Relaxed structures from a DFT study of these cases:
- Br in place of one Si atom in the top plane of the Co/Si-terminated CoSi(100) surface
- Br in place of one Si atom 0.6 Å below the Co/Si-terminated CoSi(100) surface
- Br in place of one Si atom 3.0 Å below the Co/Si-terminated CoSi(100) surface
- Br in place of one Si atom 4.4 Å below the Co/Si-terminated CoSi(100) surface

They can include metastable forms, forms that only their symmetry keeps from distorting, and reference structures, such as a clean host or a free molecule. Many lattices were held, and may come from another functional. Learned potentials proposed many of the starting structures, and made any amorphous part.

A slab (1 Br, 40 Co and 39 Si atoms), relaxed in rev-vdW-DF2 with the first 24 atoms held:
80
Lattice="8.833 0 0 0 8.833 0 0 0 23.3" pbc="T T F"
Co 3.776 1.568 5.5
Co 8.193 1.568 5.5
Co 3.776 5.985 5.5
Co 8.193 5.985 5.5
Si 2.903 3.722 5.555
Si 7.319 3.722 5.555
Si 2.903 8.139 5.555
Si 7.319 8.139 5.555
Si 1.514 1.514 6.374
Si 5.93 1.514 6.374
Co 0.64 3.776 6.428
Co 5.056 3.776 6.428
Si 1.514 5.93 6.374
Si 5.93 5.93 6.374
Co 0.64 8.193 6.428
Co 5.056 8.193 6.428
Co 2.848 2.848 7.708
Co 7.265 2.848 7.708
Co 2.848 7.265 7.708
Co 7.265 7.265 7.708
Si 3.722 0.695 7.763
Si 8.139 0.695 7.763
Si 3.722 5.111 7.763
Si 8.139 5.111 7.763
Co 1.574 0.632 8.633
Co 5.996 0.632 8.632
Si 0.687 2.894 8.57
Si 5.106 2.893 8.565
Co 1.573 5.045 8.633
Co 5.995 5.046 8.632
Si 0.687 7.308 8.565
Si 5.106 7.309 8.564
Co 3.782 1.554 9.916
Co 8.195 1.559 9.924
Co 3.777 5.969 9.917
Co 8.193 5.969 9.922
Si 2.901 3.709 9.972
Si 7.325 3.709 9.981
Si 2.901 8.124 9.967
Si 7.321 8.127 9.977
Si 1.511 1.5 10.789
Si 5.937 1.506 10.786
Co 5.059 3.763 10.826
Si 1.507 5.909 10.788
Si 5.927 5.924 10.78
Co 0.638 8.169 10.831
Co 5.058 8.179 10.825
Co 0.642 3.75 10.863
Co 2.833 2.84 12.113
Co 7.264 2.835 12.139
Co 2.83 7.247 12.107
Co 7.256 7.248 12.122
Si 3.717 0.673 12.175
Si 8.165 0.685 12.209
Si 3.713 5.088 12.196
Si 8.141 5.081 12.194
Co 1.568 0.642 12.987
Co 6.021 0.641 12.999
Si 5.115 2.906 12.98
Co 1.561 5.064 13.027
Co 5.974 5.082 13.001
Si 0.695 7.323 13.009
Si 5.089 7.324 12.989
Si 0.75 2.85 13.093
Co 3.774 1.605 14.233
Co 3.696 6.008 14.305
Co 8.137 5.974 14.306
Co 8.101 1.572 14.355
Si 2.865 3.72 14.522
Si 7.28 3.77 14.491
Si 7.269 8.108 14.498
Si 2.869 8.217 14.496
Co 5.078 3.81 15.098
Co 0.621 8.202 15.121
Co 5.075 8.219 15.097
Si 5.854 1.601 15.156
Co 0.639 3.81 15.171
Si 1.462 6.019 15.183
Si 5.861 6.011 15.162
Br 0.519 1.651 16.388

A slab (1 Br, 40 Co and 39 Si atoms), relaxed in rev-vdW-DF2 with the first 24 atoms held:
80
Lattice="8.833 0 0 0 8.833 0 0 0 23.3" pbc="T T F"
Co 3.776 1.568 5.5
Co 8.193 1.568 5.5
Co 3.776 5.985 5.5
Co 8.193 5.985 5.5
Si 2.903 3.722 5.555
Si 7.319 3.722 5.555
Si 2.903 8.139 5.555
Si 7.319 8.139 5.555
Si 1.514 1.514 6.374
Si 5.93 1.514 6.374
Co 0.64 3.776 6.428
Co 5.056 3.776 6.428
Si 1.514 5.93 6.374
Si 5.93 5.93 6.374
Co 0.64 8.193 6.428
Co 5.056 8.193 6.428
Co 2.848 2.848 7.708
Co 7.265 2.848 7.708
Co 2.848 7.265 7.708
Co 7.265 7.265 7.708
Si 3.722 0.695 7.763
Si 8.139 0.695 7.763
Si 3.722 5.111 7.763
Si 8.139 5.111 7.763
Co 1.578 0.632 8.63
Co 5.992 0.631 8.636
Si 0.689 2.896 8.567
Si 5.107 2.896 8.566
Co 1.577 5.049 8.63
Co 5.993 5.047 8.634
Si 0.686 7.307 8.564
Si 5.104 7.306 8.566
Co 3.788 1.556 9.914
Co 8.191 1.561 9.916
Co 3.786 5.965 9.929
Co 8.191 5.967 9.92
Si 2.91 3.714 9.971
Si 7.317 3.707 9.986
Si 2.906 8.123 9.968
Si 7.315 8.124 9.97
Si 1.509 1.505 10.779
Si 5.929 1.509 10.795
Co 0.64 3.756 10.841
Co 5.064 3.762 10.841
Si 1.515 5.916 10.785
Si 5.926 5.911 10.801
Co 0.636 8.178 10.812
Co 5.057 8.172 10.834
Co 2.835 2.83 12.09
Co 7.242 2.837 12.145
Co 2.847 7.253 12.108
Co 7.253 7.261 12.118
Si 3.725 0.676 12.18
Si 8.147 0.692 12.179
Si 8.134 5.081 12.19
Si 3.704 5.045 12.257
Co 1.58 0.626 12.99
Co 5.998 0.643 13.01
Si 5.048 2.922 13.04
Co 1.553 5.083 12.984
Co 5.998 5.05 13.035
Si 0.678 7.312 12.959
Si 5.105 7.306 12.998
Si 0.764 2.923 13.052
Co 3.723 1.495 14.294
Co 8.159 1.561 14.299
Co 3.744 6.029 14.311
Co 8.143 5.986 14.299
Si 7.322 8.161 14.519
Si 7.345 3.73 14.576
Si 2.901 8.152 14.554
Si 1.506 1.561 15.116
Si 5.894 1.6 15.141
Co 0.725 3.774 15.137
Co 5.121 3.793 15.15
Si 1.479 6.045 15.057
Si 5.946 6.046 15.15
Co 0.675 8.205 15.087
Co 5.117 8.224 15.107
Br 3.136 4.299 16.46

A slab (1 Br, 40 Co and 39 Si atoms), relaxed in rev-vdW-DF2 with the first 24 atoms held:
80
Lattice="8.833 0 0 0 8.833 0 0 0 23.3" pbc="T T F"
Co 3.776 1.568 5.5
Co 8.193 1.568 5.5
Co 3.776 5.985 5.5
Co 8.193 5.985 5.5
Si 2.903 3.722 5.555
Si 7.319 3.722 5.555
Si 2.903 8.139 5.555
Si 7.319 8.139 5.555
Si 1.514 1.514 6.374
Si 5.93 1.514 6.374
Co 0.64 3.776 6.428
Co 5.056 3.776 6.428
Si 1.514 5.93 6.374
Si 5.93 5.93 6.374
Co 0.64 8.193 6.428
Co 5.056 8.193 6.428
Co 2.848 2.848 7.708
Co 7.265 2.848 7.708
Co 2.848 7.265 7.708
Co 7.265 7.265 7.708
Si 3.722 0.695 7.763
Si 8.139 0.695 7.763
Si 3.722 5.111 7.763
Si 8.139 5.111 7.763
Co 1.575 0.644 8.64
Co 5.997 0.635 8.619
Si 0.684 2.903 8.565
Si 5.104 2.894 8.568
Co 1.578 5.049 8.639
Co 5.992 5.04 8.637
Si 0.688 7.316 8.569
Si 5.111 7.302 8.564
Co 3.773 1.563 9.885
Co 8.175 1.567 9.915
Co 3.781 5.951 9.922
Co 8.201 5.974 9.925
Si 2.913 8.101 9.941
Si 2.901 3.711 9.995
Si 7.312 3.719 9.987
Si 7.33 8.126 9.973
Si 5.957 1.508 10.771
Si 1.451 1.557 10.78
Co 0.63 3.782 10.844
Si 1.508 5.931 10.795
Si 5.941 5.922 10.79
Co 5.111 8.134 10.786
Co 0.649 8.205 10.847
Co 5.053 3.755 10.871
Co 2.828 7.215 12.12
Co 7.28 7.272 12.137
Si 8.135 0.694 12.212
Co 2.805 2.899 12.189
Co 7.253 2.854 12.151
Si 3.727 5.108 12.233
Si 8.151 5.116 12.215
Br 3.646 0.686 12.389
Co 6.009 5.099 13.041
Si 5.157 7.271 13.021
Co 1.476 0.713 13.097
Co 6.032 0.674 13.067
Si 0.657 2.951 13.055
Si 5.144 2.989 13.085
Co 1.569 5.098 13.069
Si 0.706 7.342 13.055
Co 8.138 6.015 14.341
Co 8.121 1.611 14.361
Co 3.711 6.047 14.362
Co 3.704 1.664 14.47
Si 7.301 3.782 14.594
Si 7.296 8.172 14.565
Si 2.872 3.826 14.657
Si 2.839 8.163 14.964
Co 5.074 8.253 15.098
Si 5.891 1.643 15.241
Co 0.662 3.814 15.181
Co 5.09 3.853 15.178
Si 1.44 6.021 15.239
Si 5.888 6.049 15.209
Co 0.633 8.227 15.191
Si 1.41 1.605 15.292

A slab (1 Br, 40 Co and 39 Si atoms), relaxed in rev-vdW-DF2 with the first 24 atoms held:
80
Lattice="8.833 0 0 0 8.833 0 0 0 23.3" pbc="T T F"
Co 3.776 1.568 5.5
Co 8.193 1.568 5.5
Co 3.776 5.985 5.5
Co 8.193 5.985 5.5
Si 2.903 3.722 5.555
Si 7.319 3.722 5.555
Si 2.903 8.139 5.555
Si 7.319 8.139 5.555
Si 1.514 1.514 6.374
Si 5.93 1.514 6.374
Co 0.64 3.776 6.428
Co 5.056 3.776 6.428
Si 1.514 5.93 6.374
Si 5.93 5.93 6.374
Co 0.64 8.193 6.428
Co 5.056 8.193 6.428
Co 2.848 2.848 7.708
Co 7.265 2.848 7.708
Co 2.848 7.265 7.708
Co 7.265 7.265 7.708
Si 3.722 0.695 7.763
Si 8.139 0.695 7.763
Si 3.722 5.111 7.763
Si 8.139 5.111 7.763
Si 5.079 2.928 8.516
Co 1.576 0.624 8.644
Co 5.986 0.597 8.588
Si 0.695 2.898 8.575
Co 1.584 5.048 8.644
Si 0.696 7.306 8.565
Si 5.1 7.287 8.557
Co 5.999 5.05 8.656
Co 3.726 1.543 9.921
Co 8.253 1.562 9.937
Co 3.78 5.969 9.934
Co 8.233 5.959 9.941
Si 2.909 3.719 10.004
Si 7.382 3.761 10.008
Si 2.883 8.106 9.994
Si 7.371 8.061 9.952
Si 1.524 1.512 10.834
Br 5.893 1.462 10.793
Si 1.537 5.928 10.818
Si 5.953 5.927 10.819
Co 5.034 8.123 10.844
Co 0.686 3.775 10.869
Co 5.065 3.813 10.862
Co 0.651 8.191 10.864
Co 2.868 2.841 12.176
Co 7.353 2.936 12.248
Si 3.747 5.106 12.24
Co 2.849 7.261 12.173
Co 7.282 7.28 12.151
Si 3.675 0.642 12.298
Si 8.203 0.696 12.303
Si 8.18 5.122 12.251
Co 1.574 0.672 13.099
Co 5.997 0.673 13.11
Si 0.73 2.93 13.071
Si 5.134 2.965 13.107
Co 1.607 5.093 13.067
Co 6.012 5.112 13.071
Si 0.712 7.331 13.055
Si 5.133 7.328 13.053
Co 3.756 1.595 14.38
Co 8.181 1.595 14.416
Co 3.753 6.009 14.364
Co 8.17 6.018 14.37
Si 2.929 3.766 14.599
Si 7.349 3.774 14.596
Si 2.915 8.173 14.617
Si 7.337 8.188 14.606
Co 0.719 3.826 15.18
Co 5.13 3.838 15.199
Si 1.5 6.035 15.229
Si 5.918 6.047 15.231
Co 0.707 8.227 15.176
Co 5.118 8.235 15.165
Si 1.506 1.62 15.255
Si 5.921 1.623 15.252
